Relaxed structures from a DFT study of an O vacancy holding one H in amorphous In-Zn oxide (In:Zn = 1:2)

They can include metastable forms and reference structures, such as a clean host or a free molecule. Learned potentials proposed many of the starting structures, and made any amorphous part.

A periodic cell (In24O84Zn48), relaxed in r2SCAN:
156
Lattice="12.4766 0 0 0 12.4766 0 0 0 12.4766" pbc="T T T"
O 8.63 0.495 0.131
O 9.525 9.027 0.095
O 2.841 9.751 0.341
O 11.23 11.41 0.291
O 11.977 6.466 0.587
In 6.583 12.362 0.594
O 12.293 2.122 0.686
O 9.334 6.245 0.651
In 7.304 9.075 0.794
In 0.857 10.609 0.767
Zn 10.747 4.959 0.988
Zn 8.934 2.256 1.1
O 1.531 4.566 1.234
Zn 10.65 7.767 1.283
In 7.444 5.678 1.356
O 4.52 12.172 1.37
In 3.533 5.014 1.51
O 4.391 2.978 1.578
In 9.679 11.657 1.641
Zn 0.93 7.111 1.742
O 0.106 8.924 1.69
O 2.998 7.116 1.808
Zn 3.849 10.391 1.882
O 7.785 10.823 1.907
O 8.003 3.726 2.144
O 5.491 9.359 2.124
O 5.477 5.548 2.151
O 6.784 1.058 2.49
O 9.91 1.167 2.455
Zn 6.17 3.017 2.483
O 7.351 7.539 2.521
In 12.043 1.18 2.618
O 0.741 11.905 2.591
O 11.044 4.472 2.825
In 5.112 7.467 2.798
In 0.7 4.298 3.113
Zn 5.215 0.17 3.241
Zn 3.256 2.544 3.204
O 1.223 2.28 3.347
O 10.521 7.718 3.276
Zn 11.628 9.358 3.312
Zn 6.886 10.058 3.504
O 10.527 10.941 3.464
Zn 9.305 3.969 3.632
O 2.98 4.487 3.634
O 0.701 6.452 3.581
Zn 8.261 1.084 3.71
O 3.088 10.356 3.675
Zn 8.68 7.493 3.898
Zn 2.113 12.127 3.929
O 3.654 0.876 4.144
O 5.657 3.258 4.313
Zn 2.461 6.328 4.33
In 11.264 6.108 4.541
O 4.342 6.853 4.625
O 5.862 11.266 4.563
Zn 4.724 4.824 4.683
O 9.12 5.695 4.671
Zn 1.933 9.215 4.651
O 8.079 9.149 4.794
O 11.659 1.054 4.856
O 8.769 2.62 4.907
O 0.144 9.579 4.993
Zn 9.318 10.658 4.963
Zn 12.022 11.601 5.111
O 12.282 4.204 5.22
Zn 0.63 2.331 5.265
Zn 4.254 10.472 5.324
O 8.477 12.387 5.265
Zn 9.953 1.272 5.747
Zn 6.95 2.95 5.676
O 1.425 12.103 5.887
In 4.051 1.286 6.216
O 2.321 2.512 6.225
O 2.145 5.901 6.163
O 2.987 9.325 6.316
O 6.057 1.489 6.54
Zn 8.558 5.261 6.458
O 11.412 7.081 6.456
Zn 11.413 8.984 6.521
O 10.677 10.74 6.473
In 6.739 12.021 6.522
Zn 7.527 8.715 6.597
O 4.65 4.78 6.707
Zn 4.287 6.736 6.689
O 4.539 11.697 6.82
Zn 2.762 4.25 6.975
Zn 11.82 4.089 7.058
O 5.795 7.959 7.224
O 7.412 3.938 7.321
O 8.557 7.07 7.344
In 1.028 6.996 7.426
In 1.494 10.612 7.364
O 7.86 10.484 7.473
Zn 1.493 1.167 7.581
O 10.018 4.407 7.603
O 9.874 1.035 7.692
Zn 9.568 11.505 7.882
O 0.364 8.911 7.994
O 0.134 2.574 8.085
Zn 8.919 2.811 8.064
Zn 4.09 8.941 8.1
O 3.323 1.131 8.341
Zn 5.702 4.228 8.268
O 3.045 7.283 8.287
O 12.395 5.575 8.487
In 10.351 6.384 8.465
Zn 11.559 1.016 8.727
O 0.623 12.205 8.672
In 6.997 7.072 8.8
In 4.436 11.879 8.91
O 2.644 4.297 8.988
O 6.55 12.348 8.962
O 2.578 10.187 9.119
Zn 0.755 3.979 9.33
O 5.275 9.901 9.297
O 5.511 5.851 9.502
Zn 3.36 2.564 9.626
O 5.291 3.008 9.712
In 7.316 10.466 9.668
Zn 6.494 1.501 9.916
O 8.368 2.252 9.883
O 8.61 5.74 9.859
O 8.012 8.534 9.864
Zn 1.208 8.785 9.853
O 9.424 11.259 9.919
In 3.332 6.109 9.992
O 10.9 7.434 10.268
Zn 1.635 11.561 10.316
O 11.113 1.242 10.596
Zn 9.25 0.645 10.768
In 8.245 4.025 10.933
O 1.626 7.171 10.882
O 3.794 11.84 10.868
O 0.286 10.016 11.026
O 0.171 4.246 11.111
In 10.717 10.051 11.136
Zn 12.363 6.29 11.169
In 9.002 7.297 11.293
O 4.297 7.816 11.257
In 4.469 9.894 11.286
Zn 11.32 2.94 11.508
Zn 5.609 6.259 11.512
O 2.94 2.3 11.556
O 5.981 1.394 11.806
O 3.948 5.12 11.847
O 6.495 10.514 11.838
In 4.946 3.189 11.936
Zn 12.186 0.518 12.041
O 6.669 4.502 12.128
O 1.484 12.302 12.127
O 9.738 3.571 12.337
O 7.028 7.284 12.271
Zn 3.379 0.518 12.387
Zn 1.416 3.187 12.41
Zn 2.759 7.795 12.456

A periodic cell (HIn24O83Zn48, charge +1), relaxed in r2SCAN:
156
Lattice="12.4766 0 0 0 12.4766 0 0 0 12.4766" pbc="T T T"
O 9.551 9.153 0.135
O 8.68 0.63 0.22
O 2.714 9.806 0.272
O 11.244 11.588 0.393
In 6.57 0.02 0.599
In 0.806 10.627 0.665
O 12.003 6.366 0.789
O 9.266 6.511 0.849
In 7.347 9.202 0.811
O 11.974 2.15 1.009
O 1.735 4.472 1.097
Zn 9.123 2.368 1.189
Zn 10.479 5.106 1.223
In 7.365 5.784 1.278
Zn 10.767 7.935 1.282
O 5.199 9.254 1.259
O 4.529 12.197 1.37
O 4.514 3.054 1.579
In 3.661 5.054 1.569
O 2.961 7.115 1.684
O 0.042 8.967 1.652
In 9.569 11.776 1.655
Zn 3.734 10.466 1.849
Zn 0.967 7.186 1.862
O 8.053 3.855 2.026
O 7.705 10.929 2.009
O 5.512 5.856 2.123
In 0.284 3.7 2.212
Zn 6.212 3.037 2.544
O 0.921 11.861 2.463
O 6.723 1.118 2.602
O 9.841 1.225 2.628
In 4.923 7.76 2.704
O 7.151 8.109 2.759
In 11.922 0.779 2.911
O 11.137 4.658 3.012
Zn 3.174 2.512 3.182
Zn 5.252 0.029 3.302
O 10.548 7.88 3.265
Zn 11.677 9.553 3.331
O 1.152 2.245 3.379
O 10.638 11.181 3.37
O 3.096 10.057 3.636
O 3.328 4.427 3.665
Zn 7.144 9.986 3.671
Zn 8.211 1.136 3.818
O 0.932 7.054 3.842
Zn 8.597 4.175 3.876
Zn 8.697 7.605 3.868
Zn 2.189 11.882 3.897
O 3.619 0.804 4.019
O 6.482 3.943 4.261
Zn 2.511 6.06 4.284
In 11.337 6.276 4.412
Zn 1.739 8.83 4.438
O 5.783 10.987 4.526
Zn 5.013 5.031 4.646
O 4.296 6.981 4.582
O 9.123 5.857 4.695
O 8.47 9.253 4.921
O 0.148 9.813 5.025
Zn 9.56 10.853 4.973
O 11.758 1.008 5.057
O 8.767 2.637 5.052
Zn 0.641 2.591 5.227
O 8.448 12.396 5.332
Zn 4.17 10.109 5.375
Zn 12.243 11.698 5.607
Zn 9.972 1.312 5.787
Zn 6.887 2.873 5.837
H 1.017 4.971 5.893
O 1.766 12.056 5.913
O 5.83 1.335 6.093
O 1.832 5.494 6.103
In 3.794 0.891 6.158
O 2.696 8.952 6.181
O 2.339 2.452 6.251
O 11.623 7.13 6.319
Zn 8.633 5.356 6.515
Zn 11.436 9.026 6.502
In 6.654 11.927 6.501
Zn 4.556 7.021 6.641
O 10.733 10.811 6.604
Zn 11.677 3.809 6.698
O 4.705 4.976 6.658
Zn 7.846 8.765 6.657
O 4.514 11.407 6.829
Zn 3.025 4.105 6.985
O 6.161 7.922 7.142
In 1.186 7.152 7.283
In 1.662 10.464 7.326
O 7.466 3.996 7.353
O 8.841 7.112 7.448
O 7.903 10.534 7.54
O 10.139 4.433 7.601
O 9.881 1.109 7.732
Zn 1.451 1.223 7.684
Zn 9.529 11.624 7.896
O 0.056 2.58 8.104
Zn 8.98 2.877 8.077
O 0.34 8.928 8.059
O 3.154 7.169 8.174
O 3.312 0.976 8.338
Zn 5.763 4.397 8.26
In 10.538 6.353 8.518
O 0.509 12.158 8.526
O 0.115 5.866 8.569
Zn 11.526 1.042 8.831
In 7.17 7.153 8.831
O 6.473 12.394 8.827
O 2.666 4.195 8.968
Zn 3.89 8.713 9.045
In 4.403 11.723 8.978
Zn 0.683 4.105 9.082
O 2.677 10.344 9.129
Zn 3.521 2.468 9.501
O 5.562 5.985 9.467
O 5.366 9.811 9.499
O 5.38 3.072 9.633
In 7.343 10.554 9.683
Zn 6.531 1.51 9.837
O 8.405 2.347 9.883
O 8.711 5.809 9.936
In 3.261 6.01 9.941
O 8.195 8.644 9.879
O 9.361 11.498 9.95
Zn 0.323 8.392 9.971
Zn 1.335 11.402 10.175
O 11.055 7.337 10.403
O 11.168 1.341 10.718
Zn 9.257 0.839 10.855
O 1.572 7.112 10.882
In 8.243 4.079 10.959
O 0.313 4.207 11.011
O 4.192 7.871 11.05
O 0.072 10.014 10.991
O 4.243 11.87 11.036
In 10.549 10.4 11.246
In 9.078 7.402 11.337
O 3.142 2.247 11.446
Zn 12.424 6.12 11.395
Zn 5.589 6.416 11.416
Zn 11.416 3.047 11.617
In 4.702 9.934 11.624
O 6.296 1.594 11.785
O 3.837 5.051 11.789
O 6.781 10.689 11.827
In 5.047 3.209 11.906
Zn 1.99 3.695 11.858
O 1.457 12.305 11.913
O 6.624 4.678 12.054
Zn 12.28 0.706 12.206
Zn 3.318 0.452 12.311
O 7.041 7.395 12.253
Zn 2.686 7.878 12.342
O 9.805 3.756 12.358

A periodic cell (HIn24O83Zn48, charge +1), relaxed in HSE06:
156
Lattice="12.4766 0 0 0 12.4766 0 0 0 12.4766" pbc="T T T"
O 9.544 9.144 0.114
O 8.671 0.63 0.225
O 2.705 9.805 0.264
O 11.225 11.576 0.398
In 6.567 0.014 0.6
In 0.807 10.633 0.667
O 12.01 6.39 0.776
O 9.257 6.509 0.834
In 7.332 9.196 0.804
O 11.977 2.148 1.02
O 1.745 4.451 1.12
Zn 9.122 2.368 1.195
Zn 10.494 5.13 1.22
In 7.373 5.763 1.247
O 5.191 9.231 1.247
Zn 10.772 7.946 1.273
O 4.539 12.183 1.366
O 4.519 3.068 1.571
In 3.664 5.051 1.568
O 0.043 8.985 1.648
O 2.965 7.102 1.666
In 9.561 11.783 1.659
Zn 3.736 10.45 1.836
Zn 0.966 7.201 1.87
O 8.055 3.861 2.026
O 7.712 10.918 1.99
O 5.523 5.854 2.074
In 0.293 3.68 2.219
Zn 6.215 3.034 2.537
O 0.901 11.871 2.463
O 6.727 1.115 2.599
O 9.847 1.216 2.626
In 4.944 7.734 2.678
O 7.146 8.119 2.754
In 11.912 0.772 2.934
O 11.183 4.688 2.996
Zn 3.166 2.521 3.194
Zn 5.247 0.031 3.294
O 10.554 7.883 3.257
Zn 11.682 9.567 3.329
O 1.143 2.237 3.386
O 10.615 11.177 3.366
O 3.091 10.096 3.627
O 3.334 4.437 3.658
Zn 7.147 9.987 3.661
Zn 8.213 1.13 3.82
O 0.949 7.074 3.841
Zn 8.572 4.181 3.886
Zn 8.702 7.612 3.864
Zn 2.183 11.901 3.897
O 3.625 0.815 4.03
O 6.474 3.943 4.255
Zn 2.523 6.076 4.278
In 11.348 6.29 4.396
Zn 1.76 8.852 4.451
O 5.798 10.998 4.525
O 4.315 6.986 4.554
Zn 5.007 5.028 4.657
O 9.131 5.857 4.691
O 8.461 9.249 4.924
O 8.763 2.632 5.045
O 0.157 9.823 5.023
Zn 9.556 10.848 4.982
O 11.749 1 5.061
Zn 0.641 2.597 5.236
O 8.444 12.394 5.339
Zn 4.186 10.137 5.358
Zn 12.24 11.701 5.648
Zn 9.963 1.307 5.796
Zn 6.888 2.878 5.832
H 1.031 4.979 5.872
O 1.762 12.048 5.932
O 5.835 1.34 6.11
O 1.835 5.502 6.095
In 3.808 0.901 6.165
O 2.356 2.446 6.249
O 2.752 8.978 6.168
O 11.645 7.121 6.292
Zn 8.648 5.359 6.52
Zn 11.469 9.021 6.495
In 6.652 11.937 6.502
Zn 4.548 7.03 6.637
O 10.725 10.795 6.61
Zn 11.685 3.843 6.731
O 4.698 4.982 6.66
Zn 7.838 8.773 6.663
O 4.526 11.432 6.827
Zn 3.015 4.11 6.986
O 6.166 7.907 7.144
O 7.462 3.996 7.349
In 1.151 7.099 7.311
In 1.695 10.441 7.312
O 8.844 7.106 7.472
O 7.886 10.546 7.544
O 10.123 4.427 7.625
O 9.878 1.106 7.743
Zn 1.459 1.199 7.676
Zn 9.524 11.617 7.902
O 0.373 8.907 8.042
O 0.078 2.573 8.109
Zn 8.965 2.871 8.088
O 3.13 7.169 8.171
O 3.318 0.977 8.341
Zn 5.766 4.402 8.263
O 0.496 12.149 8.518
O 0.066 5.819 8.552
In 10.502 6.323 8.559
Zn 11.535 1.055 8.837
In 7.164 7.16 8.828
O 6.47 12.391 8.846
O 2.671 4.207 8.973
Zn 3.87 8.72 9.05
In 4.406 11.725 8.972
Zn 0.694 4.084 9.109
O 2.677 10.355 9.115
Zn 3.524 2.47 9.506
O 5.567 5.995 9.464
O 5.358 9.818 9.496
O 5.378 3.075 9.638
In 7.329 10.551 9.684
Zn 6.526 1.513 9.852
O 8.4 2.353 9.902
In 3.27 6.015 9.933
O 8.166 8.638 9.884
O 8.712 5.807 9.956
Zn 0.306 8.4 9.968
O 9.351 11.482 9.964
Zn 1.317 11.397 10.162
O 11.046 7.33 10.396
O 11.169 1.34 10.729
Zn 9.262 0.834 10.86
O 1.576 7.112 10.859
In 8.264 4.08 10.969
O 0.318 4.203 11.03
O 4.192 7.878 11.034
O 0.047 10.017 10.985
O 4.225 11.851 11.022
In 9.067 7.41 11.334
In 10.539 10.405 11.257
Zn 12.436 6.124 11.39
Zn 5.588 6.414 11.415
O 3.149 2.252 11.451
Zn 11.424 3.039 11.638
In 4.699 9.936 11.614
O 6.266 1.578 11.797
O 3.842 5.056 11.781
O 6.766 10.681 11.83
In 5.049 3.209 11.904
Zn 2.004 3.706 11.87
O 1.442 12.294 11.913
O 6.636 4.659 12.039
Zn 12.265 0.691 12.225
Zn 3.314 0.444 12.291
O 7.042 7.39 12.254
Zn 2.697 7.878 12.328
O 9.811 3.759 12.365

A periodic cell (HIn24O83Zn48, charge +1), relaxed in r2SCAN:
156
Lattice="12.4766 0 0 0 12.4766 0 0 0 12.4766" pbc="T T T"
O 9.488 9.343 0.2
O 8.738 0.615 0.257
O 2.677 9.772 0.292
O 11.28 11.581 0.419
In 6.59 0.029 0.587
In 0.77 10.576 0.597
In 7.263 9.235 0.811
O 11.659 2.25 0.899
O 9.444 6.723 0.934
O 12.203 5.658 1.048
Zn 9.499 2.318 1.141
Zn 10.289 5.042 1.168
O 2.088 3.558 1.313
O 5.156 9.204 1.295
O 4.528 12.228 1.339
In 7.447 5.919 1.411
O 4.689 3.052 1.527
Zn 10.583 8.225 1.514
In 3.667 4.961 1.581
O 12.458 8.851 1.606
O 2.825 6.939 1.718
In 9.589 11.7 1.667
Zn 3.757 10.499 1.804
In 0.2 3.699 2.002
O 8.623 4.183 2.033
Zn 0.843 7.094 1.958
O 7.678 10.953 2.001
O 5.495 5.888 2.064
O 6.756 1.147 2.591
Zn 6.195 2.999 2.627
O 0.833 11.592 2.569
O 9.892 1.131 2.699
In 4.821 7.73 2.715
O 7.198 8.059 2.753
Zn 2.892 2.438 2.954
In 11.888 0.55 3.197
Zn 5.191 0.147 3.254
O 0.838 2.185 3.369
O 10.664 11.079 3.409
O 11.407 4.586 3.497
O 10.62 8.046 3.47
Zn 12.024 9.671 3.475
O 3.191 9.943 3.604
O 3.307 4.29 3.663
Zn 7.159 10.016 3.654
Zn 8.231 1.105 3.811
O 3.485 0.805 3.924
O 0.938 7.01 3.922
Zn 2.17 11.726 3.946
Zn 8.639 4.252 3.95
Zn 8.723 7.673 3.955
O 6.561 4.05 4.169
H 11.375 3.949 4.251
Zn 2.304 5.726 4.426
O 5.85 11.131 4.449
O 4.15 6.874 4.519
Zn 2.046 8.591 4.533
Zn 4.948 4.954 4.582
In 11.391 6.456 4.606
O 9.183 5.939 4.76
O 8.73 2.652 5.025
O 8.388 9.304 4.982
Zn 9.62 10.825 5.039
O 0.462 9.579 5.236
O 11.729 0.951 5.283
Zn 0.596 2.572 5.256
Zn 4.373 10.209 5.267
O 8.487 12.395 5.354
Zn 9.919 1.368 5.821
Zn 6.856 2.94 5.799
O 1.826 11.991 5.901
O 5.78 1.405 5.952
In 3.728 0.92 6.089
O 1.581 5.381 6.171
O 3.235 8.952 6.226
O 2.261 2.45 6.268
Zn 12.305 12.007 6.434
Zn 4.469 6.908 6.503
In 6.663 12.036 6.492
O 4.677 4.906 6.602
Zn 8.625 5.43 6.552
O 11.48 7.125 6.569
Zn 11.538 9.042 6.615
Zn 7.744 8.799 6.711
O 10.761 10.788 6.686
Zn 11.719 3.851 6.793
O 4.571 11.49 6.795
Zn 2.89 4.179 6.964
In 1.812 10.247 7.11
O 5.975 7.979 7.228
O 7.44 4.049 7.309
In 1.113 6.927 7.414
O 8.713 7.17 7.501
O 10.121 4.493 7.624
O 7.85 10.57 7.554
O 9.805 1.137 7.754
Zn 1.498 1.403 7.855
Zn 9.481 11.639 7.917
Zn 8.949 2.941 8.055
O 0.486 8.839 8.084
O 0.06 2.703 8.232
Zn 5.74 4.473 8.232
O 3.143 7.173 8.178
Zn 4.263 8.793 8.217
O 3.362 1.086 8.313
O 0.354 12.332 8.393
In 10.46 6.384 8.61
O 0.017 5.87 8.822
O 6.428 12.429 8.795
Zn 11.424 1.2 8.851
In 7.125 7.231 8.929
O 2.737 4.296 8.99
O 2.613 10.52 8.978
In 4.346 11.776 8.95
Zn 0.788 4.17 9.213
O 5.322 9.777 9.431
Zn 3.635 2.587 9.457
O 5.589 5.996 9.543
O 5.494 3.163 9.65
In 7.283 10.604 9.696
Zn 6.553 1.54 9.781
O 8.399 2.395 9.848
O 8.201 8.718 9.934
O 8.689 5.902 9.976
In 3.328 6.16 10.006
Zn 0.358 8.371 10.018
Zn 1.247 11.439 10.037
O 9.288 11.559 9.955
O 11.082 7.331 10.579
O 11.131 1.313 10.734
Zn 9.197 0.903 10.874
In 8.148 4.131 10.904
O 0.019 10.064 10.909
O 1.536 7.116 11.01
O 4.193 11.776 11.005
O 0.437 4.168 11.139
In 10.511 10.495 11.231
O 4.248 7.735 11.295
O 3.277 2.165 11.353
In 9.117 7.493 11.402
Zn 11.398 3.087 11.458
Zn 12.428 6.061 11.515
In 4.608 9.823 11.5
Zn 5.639 6.359 11.551
O 6.364 1.56 11.725
O 3.747 4.96 11.818
O 6.679 10.674 11.812
In 5.117 3.184 11.92
Zn 2.121 3.596 11.853
O 1.397 12.316 11.865
Zn 3.301 0.412 12.24
O 9.776 3.801 12.161
O 6.659 4.705 12.183
Zn 12.252 0.753 12.276
O 7.133 7.389 12.301
Zn 2.664 7.827 12.464

A periodic cell (HIn24O83Zn48, charge +1), relaxed in HSE06:
156
Lattice="12.4766 0 0 0 12.4766 0 0 0 12.4766" pbc="T T T"
O 9.48 9.319 0.167
O 8.726 0.626 0.271
O 2.663 9.769 0.299
O 11.255 11.568 0.428
In 6.578 0.016 0.594
In 0.764 10.582 0.607
In 7.255 9.225 0.803
O 11.655 2.277 0.894
O 9.438 6.715 0.902
O 12.217 5.657 1.037
Zn 9.502 2.33 1.142
Zn 10.31 5.052 1.143
O 2.086 3.576 1.33
O 5.154 9.18 1.301
O 4.535 12.204 1.347
In 7.473 5.868 1.35
O 4.701 3.068 1.493
Zn 10.576 8.217 1.495
In 3.685 4.952 1.576
O 12.449 8.858 1.598
O 2.837 6.915 1.712
In 9.579 11.723 1.677
Zn 3.756 10.47 1.809
In 0.203 3.7 2.004
O 8.657 4.18 2.024
O 5.533 5.869 2
Zn 0.851 7.099 1.953
O 7.691 10.936 1.981
O 6.751 1.128 2.599
Zn 6.173 2.971 2.622
O 0.812 11.629 2.56
O 9.899 1.13 2.702
In 4.907 7.688 2.697
O 7.193 8.075 2.757
Zn 2.855 2.46 3.009
In 11.873 0.547 3.224
Zn 5.177 0.127 3.258
O 0.814 2.19 3.373
O 10.634 11.079 3.408
O 11.437 4.612 3.493
O 10.611 8.023 3.451
Zn 11.98 9.663 3.465
O 3.159 10.006 3.618
Zn 7.165 10.016 3.649
O 3.327 4.311 3.654
Zn 8.23 1.1 3.818
O 3.485 0.82 3.944
Zn 8.64 4.243 3.946
O 0.943 7.047 3.911
Zn 8.718 7.662 3.963
Zn 2.146 11.756 3.955
O 6.563 4.024 4.155
H 11.424 3.991 4.255
Zn 2.36 5.802 4.386
O 4.234 6.877 4.493
Zn 2.011 8.651 4.521
O 5.852 11.119 4.458
Zn 4.965 4.939 4.601
In 11.402 6.464 4.6
O 9.185 5.926 4.764
O 8.733 2.642 5.025
O 8.383 9.292 4.988
Zn 9.607 10.822 5.055
O 0.429 9.622 5.222
O 11.723 0.921 5.289
Zn 0.57 2.596 5.266
Zn 4.353 10.215 5.263
O 8.469 12.389 5.364
Zn 9.916 1.351 5.829
Zn 6.86 2.928 5.793
O 1.825 11.98 5.928
O 5.774 1.397 5.98
In 3.728 0.92 6.104
O 1.713 5.485 6.151
O 3.215 8.935 6.207
O 2.268 2.447 6.259
Zn 12.295 11.971 6.435
Zn 4.456 6.905 6.502
In 6.645 12.029 6.496
O 4.692 4.905 6.604
Zn 8.644 5.423 6.566
O 11.497 7.119 6.554
Zn 11.561 9.042 6.619
Zn 7.747 8.804 6.724
O 10.738 10.77 6.705
Zn 11.675 3.847 6.798
O 4.56 11.489 6.799
Zn 2.891 4.183 6.951
In 1.848 10.245 7.124
O 5.979 7.97 7.244
O 7.438 4.038 7.304
In 1.13 6.934 7.418
O 8.727 7.167 7.512
O 7.83 10.579 7.562
O 10.105 4.493 7.68
O 9.8 1.137 7.764
Zn 1.486 1.393 7.835
Zn 9.466 11.638 7.93
Zn 8.931 2.929 8.064
O 0.511 8.839 8.073
O 0.065 2.703 8.247
Zn 5.742 4.465 8.238
O 3.153 7.189 8.202
Zn 4.301 8.77 8.243
O 3.352 1.084 8.316
O 0.338 12.331 8.393
In 10.47 6.382 8.611
O 0.023 5.878 8.802
O 6.411 12.419 8.808
Zn 11.429 1.209 8.857
In 7.136 7.212 8.922
O 2.743 4.309 8.985
O 2.605 10.541 8.987
In 4.335 11.781 8.957
Zn 0.796 4.177 9.204
O 5.311 9.803 9.442
Zn 3.62 2.589 9.462
O 5.602 5.997 9.541
O 5.481 3.152 9.65
In 7.267 10.6 9.7
Zn 6.541 1.532 9.794
O 8.383 2.392 9.862
O 8.164 8.711 9.93
O 8.692 5.908 9.976
In 3.334 6.162 10.006
Zn 0.355 8.376 10.019
Zn 1.221 11.442 10.038
O 9.274 11.542 9.976
O 11.073 7.323 10.556
O 11.125 1.312 10.743
Zn 9.196 0.9 10.885
In 8.178 4.138 10.884
O 12.471 10.064 10.912
O 1.545 7.12 11.005
O 4.173 11.766 11.006
O 0.45 4.166 11.13
In 10.502 10.498 11.244
O 4.256 7.75 11.28
O 3.274 2.174 11.36
In 9.11 7.5 11.382
Zn 11.41 3.087 11.456
Zn 12.446 6.059 11.503
Zn 5.639 6.356 11.547
In 4.598 9.831 11.499
O 6.333 1.53 11.733
O 3.767 4.97 11.81
O 6.663 10.663 11.82
In 5.125 3.179 11.902
Zn 2.133 3.612 11.871
O 1.375 12.31 11.883
O 9.787 3.816 12.14
O 6.682 4.682 12.146
Zn 3.291 0.411 12.234
Zn 12.225 0.743 12.295
O 7.137 7.381 12.302
Zn 2.689 7.822 12.465

A periodic cell (HIn24O83Zn48, charge +1), relaxed in r2SCAN:
156
Lattice="12.4766 0 0 0 12.4766 0 0 0 12.4766" pbc="T T T"
O 8.701 0.576 0.206
O 9.453 9.143 0.16
O 2.66 9.855 0.205
O 11.199 11.476 0.231
In 6.57 0.013 0.563
O 11.884 6.378 0.622
In 0.74 10.628 0.555
O 9.159 6.499 0.943
In 7.218 9.19 0.857
O 11.815 2.199 1.097
Zn 10.44 5.111 1.112
Zn 9.212 2.3 1.21
O 5.09 9.24 1.193
O 1.879 3.841 1.315
Zn 10.684 7.955 1.274
In 7.299 5.68 1.364
O 4.495 12.285 1.355
O 4.544 3.027 1.599
In 3.583 5.034 1.636
O 0.042 8.911 1.583
In 9.624 11.637 1.583
O 2.77 7.05 1.66
Zn 3.723 10.544 1.733
Zn 0.811 7.091 1.849
O 5.402 5.949 2.047
O 7.711 10.911 2
O 7.994 3.768 2.078
In 0.171 3.832 2.397
O 0.929 11.859 2.362
O 6.72 1.06 2.593
O 9.839 1.065 2.643
Zn 6.214 2.989 2.602
In 4.713 7.789 2.679
Zn 2.966 2.445 2.84
O 10.781 4.511 2.948
O 6.926 8.227 2.911
In 11.907 0.695 3.069
O 10.429 7.977 3.226
Zn 5.145 0.173 3.269
O 1.004 2.219 3.443
O 0.537 5.856 3.384
Zn 11.88 9.504 3.353
O 10.78 11.089 3.351
O 3.15 4.325 3.622
O 3.329 10.022 3.591
Zn 9.016 4.119 3.725
Zn 7.138 10.093 3.711
Zn 8.216 1.068 3.784
Zn 8.576 7.655 3.832
Zn 2.154 11.727 3.846
O 3.478 0.781 4.059
O 6.171 3.798 4.324
In 11.269 6.474 4.415
O 3.594 7.131 4.436
Zn 2.118 5.698 4.458
O 9.101 5.906 4.637
Zn 2.248 8.671 4.598
O 0.356 8.469 4.721
O 5.945 11.264 4.66
O 8.442 9.297 4.95
Zn 9.676 10.807 4.935
O 8.786 2.656 4.962
Zn 4.472 4.125 4.979
O 11.79 1.092 5.22
Zn 1.223 2.094 5.305
Zn 4.428 10.329 5.293
O 8.599 12.396 5.328
O 1.216 11.112 5.46
Zn 9.978 1.393 5.789
Zn 7.01 2.954 5.79
O 2.936 2.923 5.986
In 3.945 1.123 6.202
O 1.229 5.231 6.244
Zn 4.532 6.976 6.176
H 1.676 0.783 6.276
O 5.978 1.399 6.253
O 3.415 9.03 6.309
Zn 11.73 9.007 6.347
Zn 12.211 12.023 6.339
Zn 8.624 5.366 6.415
O 11.392 7.047 6.524
O 10.802 10.68 6.584
In 6.873 12.056 6.557
O 4.608 5.095 6.703
Zn 7.798 8.777 6.666
O 4.055 11.59 6.839
Zn 12.031 4.41 7.064
O 5.99 7.934 7.109
Zn 2.823 4.43 7.192
In 2.077 10.44 7.18
O 7.471 4.065 7.352
O 10.169 4.475 7.449
In 1.008 6.973 7.428
O 8.636 7.103 7.421
O 7.921 10.53 7.567
O 9.847 1.102 7.723
O 0.619 8.966 7.846
Zn 1.486 1.341 7.855
Zn 9.644 11.533 7.944
O 0.192 2.791 8.07
Zn 9.007 2.954 8.057
Zn 4.365 8.639 8.138
Zn 5.733 4.439 8.23
O 3.008 7.162 8.152
O 3.312 1.164 8.399
O 0.243 12.369 8.369
In 10.338 6.478 8.548
Zn 11.424 1.372 8.825
O 12.358 5.783 8.777
In 7.064 7.093 8.828
O 6.407 12.375 8.801
In 4.302 11.805 9.012
O 2.631 4.334 9.117
O 2.445 10.548 9.208
O 5.225 9.826 9.343
Zn 0.703 4.097 9.408
Zn 3.587 2.643 9.55
O 5.489 5.984 9.516
O 5.465 3.123 9.626
In 7.281 10.544 9.686
Zn 6.553 1.511 9.803
O 8.441 2.294 9.829
Zn 1.221 8.921 9.778
O 8.641 5.757 9.941
O 8 8.591 9.903
O 9.388 11.39 9.94
In 3.291 6.202 9.998
Zn 1.038 11.693 10.06
O 10.786 7.615 10.385
O 11.19 1.474 10.727
O 1.552 7.301 10.817
Zn 9.335 0.759 10.858
In 8.154 3.987 10.948
O 0.116 10.079 10.862
In 10.564 10.046 11.087
O 4.285 11.866 11.057
O 0.303 4.364 11.231
Zn 12.298 6.456 11.178
O 4.203 7.791 11.219
O 3.155 2.251 11.428
In 8.903 7.35 11.404
Zn 5.54 6.356 11.542
In 4.62 9.853 11.485
O 6.336 1.611 11.753
Zn 11.434 3.131 11.769
O 3.731 5.022 11.847
O 6.701 10.647 11.796
O 1.355 12.411 11.844
Zn 2.004 3.723 11.913
In 5.027 3.181 11.976
O 6.583 4.657 12.081
Zn 3.237 0.44 12.241
Zn 12.163 0.74 12.334
O 9.702 3.73 12.343
O 6.976 7.364 12.351
Zn 2.629 7.904 12.408
